Relaxed point defects in MgZn2S3 (Imm2)

Each is one defect in a periodic cell, named by the atoms that it adds and removes. Nearby atoms may have rearranged, and its site needn't be the most stable one. Unless it was free, the lattice is the bulk crystal's, which may come from another functional.

One S vacancy (Mg8S23Zn16, charge -2), relaxed in r2SCAN:
47
Lattice="7.7376 0 -5.4881 -7.7376 0 -5.4881 0 11.6307 0" pbc="T T T"
Mg 0.255 0.272 -10.685
Zn -0.47 3.507 -10.407
S -0.045 5.832 -9.688
S 0.062 9.637 -9.579
Zn 1.646 1.531 -8.817
Zn -1.742 2.365 -8.662
Mg 1.881 5.744 -8.238
Mg -1.974 5.827 -8.246
Zn 1.975 9.688 -8.22
Zn -1.855 9.756 -8.227
S -1.819 0.181 -7.132
S 1.811 3.667 -6.994
S 2.032 11.571 -6.896
S 5.728 3.845 -6.831
S -2.01 3.883 -6.787
S -5.781 7.796 -6.839
S 1.947 7.772 -6.836
S 5.807 7.825 -6.829
S -1.919 7.853 -6.824
S -5.986 3.736 -6.647
Mg 0.042 0.048 -5.561
Mg -3.742 0.076 -5.599
Zn -0.013 3.842 -5.552
Zn 3.707 3.788 -5.627
Mg 3.94 0.022 -5.45
Zn -3.954 3.81 -5.467
Zn 3.865 7.727 -5.469
Zn -7.721 7.771 -5.482
Zn -3.85 7.811 -5.465
Zn 0.018 7.767 -5.477
S -3.897 5.84 -4.203
S 0.007 5.801 -4.198
S 3.792 5.753 -4.206
S -3.753 1.958 -4.078
S 0.008 2.003 -4.08
S 3.767 2.031 -4.086
S 3.924 9.605 -4.074
S -3.794 9.705 -4.085
S 0.008 9.664 -4.096
Mg -1.952 5.805 -2.756
Zn 1.962 9.68 -2.77
Zn -1.9 1.964 -2.703
Zn 1.907 1.977 -2.687
Zn -1.881 9.769 -2.671
Mg 1.895 5.687 -2.645
S 1.989 11.598 -1.475
S -1.754 0.058 -1.299

One Mg vacancy (Mg7S24Zn16, charge -2), relaxed in r2SCAN:
47
Lattice="7.7376 0 -5.4881 -7.7376 0 -5.4881 0 11.6307 0" pbc="T T T"
Zn -0.003 3.775 -10.925
Zn 0.001 7.858 -10.93
S 0.002 5.815 -9.711
S 0 1.935 -9.596
S 0.001 9.694 -9.596
Zn -1.857 1.931 -8.274
Zn 1.856 1.931 -8.274
Zn -1.857 9.698 -8.275
Zn 1.858 9.699 -8.274
Mg -1.918 5.815 -8.238
Mg 1.922 5.814 -8.238
S 1.96 -0.001 -6.919
S -1.956 11.629 -6.918
S -5.809 3.809 -6.835
S -1.941 3.819 -6.824
S 1.94 3.818 -6.823
S 5.807 3.811 -6.836
S -5.805 7.817 -6.837
S -1.938 7.81 -6.823
S 1.94 7.81 -6.824
S 5.809 7.818 -6.837
Zn -3.887 3.833 -5.491
Zn -0.001 3.843 -5.491
Zn 3.886 3.833 -5.491
Zn -3.884 7.793 -5.49
Zn 0.001 7.784 -5.489
Zn 3.886 7.793 -5.491
Mg -3.97 11.629 -5.53
Mg 0.003 11.629 -5.492
Mg 3.975 11.629 -5.53
S -3.87 5.813 -4.206
S 0.002 5.813 -4.204
S 3.874 5.813 -4.206
S -3.883 1.991 -4.075
S -0.001 2 -4.088
S 3.884 1.992 -4.074
S -3.882 9.636 -4.076
S 0.002 9.628 -4.087
S 3.884 9.635 -4.076
Zn -1.946 1.86 -2.716
Zn 1.946 1.859 -2.715
Mg -1.934 5.814 -2.734
Mg 1.938 5.812 -2.733
Zn -1.946 9.769 -2.716
Zn 1.949 9.767 -2.715
S -1.841 11.629 -1.429
S 1.847 11.629 -1.428

One interstitial S atom (Mg8S25Zn16, charge -2), loosely relaxed in r2SCAN:
49
Lattice="7.7376 0 -5.4881 -7.7376 0 -5.4881 0 11.6307 0" pbc="T T T"
S 0.041 5.815 -9.705
S -0.226 2.177 -9.566
S -0.235 9.452 -9.566
S 1.936 11.624 -9.552
Mg -1.921 5.816 -8.327
Zn 1.957 1.812 -8.241
Zn -2.006 2.009 -8.185
Mg 1.935 5.814 -8.223
Zn -2.012 9.619 -8.181
Zn 1.937 9.815 -8.231
S -1.985 0 -6.932
S 1.933 3.79 -6.873
S 1.933 7.838 -6.872
S -5.804 3.813 -6.83
S -1.931 3.905 -6.84
S 5.798 3.907 -6.836
S -1.932 7.723 -6.837
S 5.799 7.723 -6.838
S -5.804 7.819 -6.828
S 1.94 0.003 -6.495
Zn -3.838 3.9 -5.507
Zn 0.011 3.87 -5.542
Zn 3.852 3.873 -5.542
Zn 7.707 3.9 -5.504
Zn -3.84 7.729 -5.504
Zn 7.705 7.73 -5.504
Zn 0.012 7.758 -5.541
Zn 3.855 7.76 -5.542
Mg -7.662 0 -5.442
Mg 3.98 0.001 -5.373
Mg -3.944 11.628 -5.445
Mg -0.105 11.63 -5.377
S -3.91 5.814 -4.217
S 0.03 5.814 -4.23
S 3.84 5.817 -4.231
S -0.005 2.069 -4.092
S 3.875 2.072 -4.092
S -3.629 2.177 -4.083
S -3.633 9.451 -4.079
S -0.003 9.559 -4.091
S 3.872 9.561 -4.091
Zn 1.935 1.976 -2.836
Mg -1.947 5.814 -2.839
Zn 1.934 9.656 -2.833
Zn -1.856 2.01 -2.691
Mg 1.935 5.817 -2.725
Zn -1.857 9.621 -2.693
S 1.934 0.002 -1.725
S -1.881 0 -1.444

One interstitial S atom (Mg8S25Zn16, charge -1, atomic moments summing to 0.7 μB), relaxed in r2SCAN:
49
Lattice="7.7376 0 -5.4881 -7.7376 0 -5.4881 0 11.6307 0" pbc="T T T"
S 0.027 5.863 -9.698
S 1.937 0.002 -9.581
S -0.228 2.205 -9.557
S -0.052 9.588 -9.577
Mg -1.926 5.798 -8.292
Zn 1.793 1.835 -8.153
Zn -2.033 2.014 -8.182
Mg 1.937 5.814 -8.23
Zn -1.91 9.659 -8.209
Zn 2.075 9.794 -8.155
S -1.954 0.003 -6.947
S 5.753 3.873 -6.862
S -1.883 7.758 -6.862
S 1.894 3.802 -6.85
S -1.982 3.876 -6.8
S -5.747 7.819 -6.835
S 1.974 7.827 -6.85
S 5.852 7.753 -6.799
S 1.936 11.628 -6.525
Zn -3.924 3.843 -5.502
Zn -0.029 3.881 -5.516
Zn 3.835 3.881 -5.536
Zn 7.659 3.948 -5.514
Zn -3.79 7.681 -5.515
Zn 0.034 7.749 -5.535
Zn 3.897 7.749 -5.516
Zn -7.681 7.787 -5.502
Mg -3.94 11.498 -5.546
Mg 3.978 0.011 -5.362
Mg -0.106 11.618 -5.361
S -3.89 5.767 -4.21
S 0.021 5.821 -4.217
S 3.853 5.808 -4.218
S -3.814 2.043 -4.089
S -0.075 2.059 -4.088
S 3.852 2.076 -4.089
S -3.64 9.425 -4.07
S 0.016 9.553 -4.087
S 3.944 9.571 -4.088
Zn 1.895 1.995 -2.853
Zn 1.973 9.635 -2.853
Mg -1.937 5.833 -2.804
Zn -1.959 1.971 -2.72
Mg 1.937 5.814 -2.734
Zn -1.837 9.616 -2.692
S 1.936 0 -1.757
S -1.911 11.627 -1.458
S 1.88 3.81 -1.346
Mg 0.075 0.132 -0.056

One interstitial Mg atom (Mg9S24Zn16, charge +2), loosely relaxed in r2SCAN:
49
Lattice="7.7376 0 -5.4881 -7.7376 0 -5.4881 0 11.6307 0" pbc="T T T"
S 0.003 5.818 -9.685
S 0 1.962 -9.592
S -0.001 9.673 -9.591
Mg 0.001 0.002 -8.284
Zn -2.07 2.096 -8.234
Zn 2.067 2.099 -8.238
Mg -1.941 5.816 -8.242
Mg 1.946 5.817 -8.241
Zn -2.073 9.538 -8.232
Zn 2.069 9.534 -8.238
S -1.904 0.001 -6.929
S 1.908 0.001 -6.931
S -5.794 3.827 -6.813
S -1.93 3.848 -6.799
S 1.934 3.849 -6.8
S 5.798 3.828 -6.813
S -5.797 7.806 -6.812
S -1.931 7.784 -6.799
S 1.933 7.785 -6.799
S 5.798 7.805 -6.813
Mg -3.903 0.001 -5.461
Mg 3.906 0.001 -5.463
Zn -3.874 3.901 -5.489
Zn 0.002 3.885 -5.475
Zn 3.878 3.9 -5.489
Zn -3.876 7.731 -5.489
Zn 0 7.747 -5.475
Zn 3.877 7.732 -5.489
Mg 0.004 0.001 -5.252
S -3.865 5.816 -4.196
S 0.003 5.816 -4.199
S 3.87 5.816 -4.196
S -3.841 2.01 -4.114
S 3.842 2.009 -4.114
S -3.839 9.623 -4.114
S 3.841 9.624 -4.115
S 0.001 2.052 -4.035
S 0.001 9.581 -4.035
Mg -1.93 5.817 -2.756
Mg 1.936 5.817 -2.755
Zn -1.944 2 -2.746
Zn 1.945 2 -2.746
Zn -1.943 9.632 -2.745
Zn 1.944 9.633 -2.746
S -2.005 0.001 -1.535
S 2.01 0.001 -1.535
Mg 0.003 0.004 -0.28
Zn 0.001 3.96 -0.083
Zn 0 7.682 -0.079

One interstitial Mg atom (Mg9S24Zn16, charge +1, atomic moments summing to 0.5 μB), loosely relaxed in r2SCAN:
49
Lattice="7.7376 0 -5.4881 -7.7376 0 -5.4881 0 11.6307 0" pbc="T T T"
S 0 5.816 -9.686
S 0.008 1.975 -9.616
S 0.002 9.656 -9.619
Mg -0.004 0 -8.284
Zn -2.048 2.071 -8.251
Zn 2.046 2.078 -8.235
Mg -1.936 5.811 -8.239
Mg 1.939 5.824 -8.243
Zn -2.045 9.567 -8.238
Zn 2.047 9.554 -8.249
S -1.902 0.006 -6.873
S 1.902 11.628 -6.882
S -5.788 3.837 -6.825
S -1.925 3.84 -6.808
S 5.795 3.83 -6.83
S 1.932 3.854 -6.805
S -5.79 7.8 -6.831
S -1.931 7.787 -6.809
S 1.929 7.789 -6.804
S 5.793 7.798 -6.825
Zn -3.869 3.907 -5.499
Zn 0.002 3.886 -5.48
Zn 3.88 3.898 -5.5
Zn -3.877 7.736 -5.501
Zn -0.001 7.748 -5.482
Zn 3.874 7.727 -5.497
Mg -3.911 0.005 -5.429
Mg 3.917 11.629 -5.431
Mg -0.001 0.001 -5.226
S -3.874 5.823 -4.198
S 0 5.817 -4.194
S 3.881 5.811 -4.198
S -3.849 2.032 -4.109
S 3.834 2.024 -4.111
S -3.835 9.611 -4.11
S 3.849 9.603 -4.109
S 0 2.063 -4.028
S 0.005 9.569 -4.028
Zn -1.951 1.996 -2.755
Mg -1.942 5.815 -2.763
Mg 1.946 5.817 -2.767
Zn 1.953 9.635 -2.751
Zn 1.944 1.997 -2.744
Zn -1.942 9.637 -2.747
S -2.009 0.003 -1.533
S 2.009 11.63 -1.527
Mg -0.003 0.001 -0.265
Zn 0.002 3.947 -0.079
Zn 0.004 7.686 -0.079

One interstitial Zn atom (Mg8S24Zn17, charge +1, atomic moments summing to 0.6 μB), relaxed in r2SCAN:
49
Lattice="7.7376 0 -5.4881 -7.7376 0 -5.4881 0 11.6307 0" pbc="T T T"
S 0.014 5.818 -9.692
S 0.013 2.108 -9.649
S 0.014 9.527 -9.646
Zn 0.015 0.002 -8.329
Zn -1.975 2.063 -8.254
Zn 2.003 2.058 -8.257
Zn 2.006 9.572 -8.258
Mg -1.921 5.816 -8.248
Mg 1.949 5.817 -8.249
Zn -1.974 9.573 -8.25
S -1.934 0.003 -6.901
S 1.962 -0.001 -6.903
S -5.769 3.84 -6.858
S 5.797 3.842 -6.861
S -5.767 7.792 -6.863
S 5.801 7.793 -6.857
S -1.914 3.84 -6.807
S 1.945 3.838 -6.814
S -1.912 7.792 -6.808
S 1.947 7.795 -6.813
Zn -3.869 3.881 -5.507
Zn 0.019 3.877 -5.487
Zn 3.896 3.881 -5.51
Zn -3.867 7.753 -5.51
Zn 0.021 7.756 -5.486
Zn 3.898 7.751 -5.508
Mg -3.924 0.003 -5.444
Mg 3.953 -0.001 -5.445
Mg 0.014 0.001 -5.339
S -3.874 5.818 -4.229
S 0.015 5.817 -4.214
S 3.902 5.815 -4.228
S -3.848 2.014 -4.095
S 0.018 2.032 -4.06
S 3.879 2.014 -4.098
S -3.845 9.619 -4.097
S 0.019 9.601 -4.059
S 3.881 9.618 -4.096
Zn -1.92 1.981 -2.751
Zn 1.958 1.981 -2.75
Mg -1.938 5.819 -2.796
Mg 1.966 5.815 -2.795
Zn 1.959 9.654 -2.75
Zn -1.919 9.653 -2.75
S -1.938 0.002 -1.504
S 1.966 0.002 -1.502
Mg 0.013 0.002 -0.11
Zn 0.013 3.985 -0.117
Zn 0.02 7.652 -0.115

S in place of one Mg atom (Mg7S25Zn16, charge +2), loosely relaxed in r2SCAN:
48
Lattice="7.7376 0 -5.4881 -7.7376 0 -5.4881 0 11.6307 0" pbc="T T T"
Zn -0.003 7.717 -10.969
S -0.001 5.808 -9.672
S -0.004 2.093 -9.511
S 0 9.52 -9.493
Zn -1.969 1.961 -8.203
Zn 1.963 1.955 -8.205
Mg -1.946 5.814 -8.238
Mg 1.944 5.812 -8.238
Zn -1.962 9.661 -8.203
Zn 1.96 9.656 -8.201
S -2.004 11.628 -6.952
S 2.009 11.625 -6.95
S -5.798 3.822 -6.792
S -1.93 3.818 -6.823
S 1.931 3.814 -6.828
S 5.798 3.819 -6.792
S -5.803 7.812 -6.786
S -1.936 7.806 -6.82
S 1.93 7.802 -6.816
S 5.798 7.813 -6.788
Mg 0.001 -0.001 -5.565
Zn -3.845 3.88 -5.484
Zn 0.004 3.905 -5.519
Zn 3.843 3.88 -5.486
Zn -0.007 7.721 -5.516
Zn 3.844 7.749 -5.482
Zn -3.848 7.751 -5.481
Mg -3.884 11.628 -5.429
Mg 3.888 11.629 -5.425
S -3.856 5.814 -4.199
S -0.002 5.812 -4.188
S 3.855 5.812 -4.2
S -3.856 1.993 -4.061
S 0 1.997 -4.137
S 3.855 1.997 -4.061
S -3.857 9.635 -4.055
S -0.001 9.633 -4.136
S 3.856 9.634 -4.057
Zn -1.891 2.145 -2.848
Zn 1.891 2.14 -2.842
Zn -1.889 9.486 -2.846
Zn 1.889 9.487 -2.844
Mg -1.937 5.818 -2.731
Mg 1.935 5.819 -2.734
S -1.696 0.004 -1.451
S 1.717 0.008 -1.47
S 0.009 0.006 -0.214
Zn 0.002 3.91 -0.004

S in place of one Mg atom (Mg7S25Zn16, charge -2), loosely relaxed in r2SCAN:
48
Lattice="7.7376 0 -5.4881 -7.7376 0 -5.4881 0 11.6307 0" pbc="T T T"
S -0.659 10.491 -10.055
S 0.033 5.642 -9.725
S -0.015 2.005 -9.572
S 0.325 8.882 -9.208
Zn -2.123 10.023 -8.353
Zn -1.873 2.047 -8.264
Zn 1.849 1.994 -8.283
Mg 1.95 5.806 -8.252
Mg -1.862 5.93 -8.242
Zn 2.175 9.644 -8.127
S 1.921 0.013 -6.969
S -2.041 0.159 -6.853
S -1.956 7.969 -6.892
S 1.953 3.841 -6.81
S -1.941 3.93 -6.834
S 5.865 7.84 -6.806
S 2.042 7.727 -6.732
Mg 3.928 0.025 -5.556
Zn -7.613 7.551 -5.575
Zn -0.016 7.843 -5.558
Mg -0.03 0.035 -5.521
Mg -4.05 0.074 -5.497
Zn 3.911 3.839 -5.51
Zn -3.898 3.924 -5.542
Zn -0.006 3.894 -5.514
Zn -3.844 7.845 -5.531
Zn 3.962 7.774 -5.417
S 3.94 5.792 -4.198
S -3.866 5.885 -4.237
S -0.009 5.874 -4.248
S 0.01 2.043 -4.126
S 3.881 2.004 -4.088
S -3.936 2.095 -4.119
S -3.784 9.685 -4.101
S -0.036 9.668 -4.119
S 3.679 9.672 -4.112
Zn -1.98 1.978 -2.83
Mg 1.955 5.817 -2.824
Mg -1.934 5.876 -2.765
Zn 1.947 1.879 -2.737
Zn -1.895 9.806 -2.686
Zn 1.834 9.792 -2.708
S -1.962 0.128 -1.552
S 1.792 0.028 -1.434
S 1.931 3.842 -1.408
S -1.937 3.865 -1.403
S 1.984 7.8 -1.425
Zn -0.001 3.718 -0.04

S in place of one Mg atom (Mg7S25Zn16, charge -4), loosely relaxed in r2SCAN:
48
Lattice="7.7376 0 -5.4881 -7.7376 0 -5.4881 0 11.6307 0" pbc="T T T"
S -1.043 10.609 -10.183
S -0.106 5.476 -9.863
S 0.089 1.885 -9.502
S 0.582 8.242 -8.923
Mg 1.725 6.126 -8.41
Mg -1.795 5.863 -8.271
Zn -1.847 9.743 -8.283
Zn -1.811 1.974 -8.25
Zn 1.932 1.996 -8.186
Zn 2.067 9.646 -8
S 1.99 3.984 -6.898
S 5.742 7.89 -6.869
S 2.131 0.028 -6.834
S -1.947 0.072 -6.846
S -1.928 3.882 -6.821
S -1.994 7.848 -6.797
S 2.146 7.715 -6.486
Mg -4.01 0.065 -5.563
Zn 0.07 3.941 -5.585
Zn -3.941 3.969 -5.59
Mg 0.081 0.033 -5.539
Zn 3.896 3.861 -5.523
Zn -3.996 7.845 -5.547
Zn 0.027 7.793 -5.528
Zn 7.555 8.642 -5.512
Mg 4.471 11.477 -5.421
Zn 4.014 7.782 -5.232
S -3.971 2.118 -4.22
S 0.088 2.088 -4.218
S -0.059 5.843 -4.198
S -3.933 5.887 -4.24
S -3.934 9.694 -4.157
S -0.057 9.653 -4.159
S 3.976 1.977 -4.135
S 3.901 5.744 -4.077
S 3.718 9.632 -3.919
Zn -1.976 2.064 -3.045
Zn -2.013 9.772 -2.862
Zn 2.019 1.885 -2.82
Mg -2.005 5.868 -2.732
Mg 1.872 5.896 -2.727
Zn 1.801 9.79 -2.715
S -1.957 0.169 -1.913
S 1.807 0.075 -1.476
S -1.962 3.802 -1.457
S 1.907 3.818 -1.459
S 1.775 7.894 -1.345
Zn -0.019 3.569 -0.019

S in place of one Mg atom (Mg7S25Zn16, charge +3, atomic moments summing to 0.7 μB), loosely relaxed in r2SCAN:
48
Lattice="7.7376 0 -5.4881 -7.7376 0 -5.4881 0 11.6307 0" pbc="T T T"
S 0.001 5.806 -9.669
S -0.006 2.075 -9.53
S 0.001 9.523 -9.494
Mg 1.962 5.811 -8.25
Zn -2.004 1.948 -8.205
Zn 1.991 1.949 -8.206
Mg -1.96 5.814 -8.249
Zn -1.996 9.67 -8.195
Zn 1.994 9.668 -8.195
S -2.003 11.628 -6.955
S 2.008 11.628 -6.956
S -5.79 3.824 -6.783
S -1.918 3.808 -6.848
S 1.914 3.809 -6.846
S 5.788 3.824 -6.781
S -5.793 7.811 -6.779
S -1.918 7.811 -6.837
S 1.921 7.808 -6.836
S 5.795 7.809 -6.776
Mg 0.003 0.001 -5.568
Zn -3.829 3.88 -5.494
Zn -0.002 3.913 -5.525
Zn 3.823 3.878 -5.495
Zn 0 7.713 -5.52
Zn 3.832 7.747 -5.488
Zn -3.831 7.75 -5.49
Mg -3.849 11.629 -5.399
Mg 3.856 11.628 -5.402
S -3.841 5.813 -4.214
S 0 5.812 -4.19
S 3.845 5.811 -4.213
S -3.842 2.001 -4.061
S -0.002 1.996 -4.143
S 3.834 1.999 -4.06
S -3.839 9.629 -4.055
S 0.002 9.637 -4.141
S 3.841 9.63 -4.055
Zn -1.879 2.193 -2.864
Zn 1.872 2.184 -2.857
Zn -1.874 9.44 -2.859
Zn 1.876 9.446 -2.858
Mg -1.933 5.817 -2.734
Mg 1.935 5.819 -2.736
S -1.641 0.011 -1.374
S 1.653 0.015 -1.373
S 0.005 0.011 -0.153
Zn -0.001 3.924 -0.035
Zn 0.002 7.699 -0.021

S in place of one Mg atom (Mg7S25Zn16, charge +1, atomic moments summing to 0.7 μB), relaxed in r2SCAN:
48
Lattice="7.7376 0 -5.4881 -7.7376 0 -5.4881 0 11.6307 0" pbc="T T T"
Zn 0 3.843 -10.91
Zn -0.002 7.785 -10.912
S 0.001 5.815 -9.679
S -0.005 2.087 -9.418
S 0 9.544 -9.425
Zn -1.942 1.975 -8.169
Zn 1.934 1.971 -8.172
Mg -1.926 5.814 -8.225
Mg 1.929 5.812 -8.225
Zn -1.936 9.654 -8.175
Zn 1.935 9.653 -8.174
S -2.028 11.629 -6.914
S 2.032 11.627 -6.913
S -5.817 3.808 -6.79
S -1.956 3.84 -6.788
S 1.954 3.837 -6.79
S 5.817 3.808 -6.791
S -5.817 7.817 -6.791
S -1.955 7.789 -6.792
S 1.951 7.787 -6.791
S 5.814 7.816 -6.791
Mg 0.002 11.629 -5.559
Zn -3.877 3.882 -5.469
Zn 0.001 3.915 -5.517
Zn 3.874 3.882 -5.471
Zn -3.875 7.747 -5.47
Zn -0.004 7.709 -5.518
Zn 3.871 7.744 -5.472
Mg -3.944 11.628 -5.437
Mg 3.95 11.628 -5.437
S -0.001 2.013 -4.155
S -3.865 5.815 -4.173
S 0.002 5.813 -4.172
S 3.868 5.813 -4.173
S 0 9.612 -4.156
S -3.893 1.996 -4.064
S 3.891 1.997 -4.065
S -3.889 9.63 -4.062
S 3.89 9.628 -4.064
Zn -1.912 2.125 -2.862
Zn 1.91 2.127 -2.864
Zn -1.908 9.5 -2.86
Zn 1.909 9.499 -2.863
Mg -1.931 5.812 -2.714
Mg 1.934 5.812 -2.713
S 1.776 -0.001 -1.643
S -1.766 11.629 -1.638
S 0.008 0.014 -0.493

S in place of one Mg atom (Mg7S25Zn16, charge -1, atomic moments summing to 0.7 μB), loosely relaxed in r2SCAN:
48
Lattice="7.7376 0 -5.4881 -7.7376 0 -5.4881 0 11.6307 0" pbc="T T T"
S -0.01 5.789 -9.706
S 0.06 2.039 -9.513
S -0.067 9.406 -9.306
Zn -1.859 1.96 -8.254
Zn 1.966 1.944 -8.227
Mg -1.938 5.798 -8.239
Mg 1.917 5.808 -8.24
Zn 2.016 9.736 -8.163
Zn -2.081 9.634 -8.081
S -1.922 0.007 -6.922
S 2.035 0.018 -6.874
S -1.93 3.833 -6.813
S 1.979 3.839 -6.821
S -5.85 7.837 -6.823
S 1.934 7.804 -6.823
S 5.789 7.866 -6.837
S -1.99 7.736 -6.747
Mg -3.942 0.048 -5.551
Mg 0.042 0.019 -5.497
Zn -7.7 3.787 -5.495
Zn 3.917 3.845 -5.508
Zn -3.893 3.882 -5.526
Zn 0.029 3.881 -5.526
Zn 7.714 7.729 -5.499
Zn -3.949 7.754 -5.461
Zn -0.006 7.779 -5.484
Zn 3.869 7.772 -5.478
Mg 4.127 11.593 -5.438
S 6.997 11.005 -5.096
S -3.882 5.814 -4.187
S 0.005 5.827 -4.214
S 3.878 5.812 -4.218
S -3.871 2.042 -4.124
S 0.057 2.043 -4.131
S 3.947 2.01 -4.099
S 0.002 9.636 -4.109
S -3.906 9.651 -4.127
S 3.835 9.592 -4.042
Zn -1.903 2.059 -2.862
Zn 2.003 1.925 -2.773
Mg 1.938 5.847 -2.759
Mg -1.928 5.857 -2.75
Zn -1.949 9.721 -2.821
Zn 1.901 9.784 -2.705
S -2.014 0.085 -1.724
S 1.926 0.062 -1.508
S 1.943 3.85 -1.382
S -1.896 3.859 -1.363

S in place of one Mg atom (Mg7S25Zn16, charge -3, atomic moments summing to 0.7 μB), loosely relaxed in r2SCAN:
48
Lattice="7.7376 0 -5.4881 -7.7376 0 -5.4881 0 11.6307 0" pbc="T T T"
Zn -0.009 3.718 -10.931
S -0.111 5.673 -9.813
S 0.076 1.955 -9.523
S 0.309 8.619 -8.847
Zn -1.742 9.792 -8.42
Zn -1.811 1.99 -8.258
Mg 1.72 6.076 -8.323
Zn 1.933 2.007 -8.217
Mg -1.876 5.845 -8.224
Zn 2.105 9.711 -8.017
S -1.889 0.019 -6.937
S 1.963 3.955 -6.877
S 5.733 7.83 -6.908
S 2.109 0.06 -6.828
S -1.949 3.856 -6.8
S -2.031 7.81 -6.756
S 2.087 7.757 -6.562
Mg -3.941 0.038 -5.594
Zn 0.042 3.912 -5.558
Mg 0.072 0.015 -5.517
Zn 3.882 3.846 -5.52
Zn -3.948 3.93 -5.546
Zn -3.964 7.797 -5.495
Zn -0.031 7.787 -5.515
Mg 4.274 11.51 -5.442
Zn 3.993 7.722 -5.319
S 6.845 10.631 -5.041
S -3.916 2.061 -4.182
S 0.073 2.061 -4.176
S -0.054 5.829 -4.198
S -3.979 5.851 -4.195
S 3.964 1.978 -4.12
S 3.864 5.739 -4.103
S -0.006 9.644 -4.12
S -3.925 9.685 -4.136
S 3.825 9.584 -3.977
Zn -1.939 2.055 -2.947
Zn 2.014 1.899 -2.788
Mg -2.014 5.82 -2.763
Zn -1.984 9.723 -2.848
Mg 1.864 5.873 -2.716
Zn 1.908 9.776 -2.717
S -1.987 0.112 -1.82
S 1.874 0.057 -1.49
S -1.944 3.813 -1.404
S 1.901 3.825 -1.413
S 1.822 7.881 -1.326
Zn -0.127 8.497 -0.134

S in place of one Zn atom (Mg8S25Zn15, charge +4), loosely relaxed in r2SCAN:
48
Lattice="7.7376 0 -5.4881 -7.7376 0 -5.4881 0 11.6307 0" pbc="T T T"
S -0.006 5.602 -9.871
S -0.004 2.235 -9.676
S 0.003 9.591 -9.549
Zn -1.977 9.649 -8.293
Zn 1.982 9.648 -8.292
Mg -2.038 5.835 -8.193
Mg 2.026 5.837 -8.193
Zn -2.201 1.962 -8.102
Zn 2.196 1.963 -8.104
S -1.893 0 -7.041
S 1.903 0 -7.042
S -1.902 7.821 -6.861
S 1.892 7.823 -6.857
S -1.958 3.838 -6.837
S 1.924 3.838 -6.842
S -5.759 7.828 -6.793
S 5.754 7.825 -6.796
S -6.027 3.786 -6.644
S 6.047 3.782 -6.638
Zn -0.019 3.869 -5.494
Zn -3.795 7.822 -5.507
Zn -0.009 7.815 -5.497
Zn 3.79 7.823 -5.511
Mg -3.788 11.597 -5.516
Mg 0.005 11.57 -5.543
Mg 3.8 11.592 -5.517
Zn -3.614 3.904 -5.256
Zn 3.555 3.907 -5.244
S -0.004 5.808 -4.251
S -3.836 5.858 -4.177
S 3.826 5.86 -4.18
S -3.767 1.992 -4.051
S 0.001 1.979 -4.143
S 3.771 1.991 -4.061
S -3.832 9.643 -4.092
S 0 9.639 -4.061
S 3.835 9.64 -4.09
Zn -1.824 1.693 -2.823
Zn 1.831 1.69 -2.829
Mg -1.868 5.955 -2.783
Mg 1.861 5.961 -2.783
Zn -1.934 9.664 -2.763
Zn 1.935 9.665 -2.763
S -1.947 11.591 -1.401
S 1.959 11.593 -1.401
Zn -0.004 8.024 -0.221
S 0.009 3.838 -0.008
Mg 0.005 11.529 -0.034

S in place of one Zn atom (Mg8S25Zn15, charge +3, atomic moments summing to 0.7 μB), loosely relaxed in r2SCAN:
48
Lattice="7.7376 0 -5.4881 -7.7376 0 -5.4881 0 11.6307 0" pbc="T T T"
S -0.007 5.789 -9.749
S -0.009 2.09 -9.618
S -0.003 9.582 -9.548
Zn -1.97 9.659 -8.265
Zn 1.965 9.657 -8.267
Zn -2.092 1.967 -8.171
Zn 2.085 1.968 -8.171
Mg -2.011 5.842 -8.187
Mg 2.003 5.845 -8.19
S -1.903 0.009 -7.018
S 1.901 0.008 -7.018
S -5.879 3.777 -6.754
S -1.951 3.829 -6.833
S 1.943 3.831 -6.833
S -5.779 7.818 -6.808
S -1.92 7.828 -6.831
S 1.909 7.83 -6.83
S 5.772 7.819 -6.813
S 5.915 3.775 -6.725
Zn -0.007 3.868 -5.486
Zn -3.837 7.81 -5.496
Zn -0.008 7.806 -5.485
Zn 3.829 7.811 -5.501
Mg -3.813 11.612 -5.507
Mg 0 11.591 -5.52
Mg 3.811 11.603 -5.509
Zn -3.735 3.883 -5.356
Zn 3.713 3.882 -5.341
S -3.855 5.835 -4.192
S 0 5.809 -4.233
S 3.854 5.838 -4.195
S -3.803 2 -4.057
S -0.001 1.989 -4.117
S 3.801 1.991 -4.062
S -3.849 9.643 -4.087
S -0.002 9.641 -4.062
S 3.844 9.639 -4.084
Zn -1.857 1.791 -2.789
Zn 1.858 1.795 -2.788
Mg -1.894 5.914 -2.784
Mg 1.896 5.914 -2.783
Zn -1.938 9.669 -2.761
Zn 1.932 9.668 -2.757
S -1.954 11.607 -1.424
S 1.954 11.608 -1.424
Zn -0.006 7.889 -0.134
Mg 0 11.509 -0.051
S -0.002 3.837 -0.013

S in place of one Zn atom (Mg8S25Zn15, charge +1, atomic moments summing to 0.7 μB), loosely relaxed in r2SCAN:
48
Lattice="7.7376 0 -5.4881 -7.7376 0 -5.4881 0 11.6307 0" pbc="T T T"
S -0.17 1.935 -9.597
S 0.033 5.957 -9.615
S -0.011 9.658 -9.541
Zn 2.02 2.001 -8.201
Mg -1.916 5.865 -8.224
Mg 1.977 5.879 -8.226
Zn -1.951 9.68 -8.222
Zn 1.931 9.677 -8.24
Zn -2.127 1.976 -8.129
S 1.885 0.042 -7
S -5.578 3.881 -6.953
S -1.949 0.014 -6.939
S 5.724 3.651 -6.762
S -1.883 3.851 -6.829
S 1.93 3.852 -6.838
S -1.93 7.837 -6.796
S 5.833 7.814 -6.814
S -5.777 7.851 -6.798
S 1.945 7.851 -6.8
S 7.526 3.472 -5.595
Mg -0.01 0.01 -5.484
Zn -3.799 3.922 -5.492
Zn 0.011 3.87 -5.47
Zn -7.713 7.811 -5.481
Zn -3.851 7.767 -5.465
Zn 0.007 7.786 -5.481
Zn 3.891 7.807 -5.51
Mg -3.889 11.607 -5.488
Mg 3.827 11.592 -5.532
Zn 3.725 3.868 -5.362
S 0.037 5.817 -4.197
S 3.909 5.85 -4.233
S 3.827 1.946 -4.109
S -3.882 2.02 -4.116
S 0 2.008 -4.067
S -3.796 5.812 -4.148
S -3.875 9.632 -4.069
S 0.023 9.648 -4.077
S 3.874 9.644 -4.08
Zn -1.951 1.808 -2.838
Mg 1.985 5.905 -2.765
Zn -1.923 9.627 -2.787
Zn 1.934 1.972 -2.729
Mg -1.853 5.836 -2.711
Zn 1.953 9.688 -2.743
S 1.929 0.021 -1.463
S -1.973 11.577 -1.492
Mg -0.027 11.522 -0.089
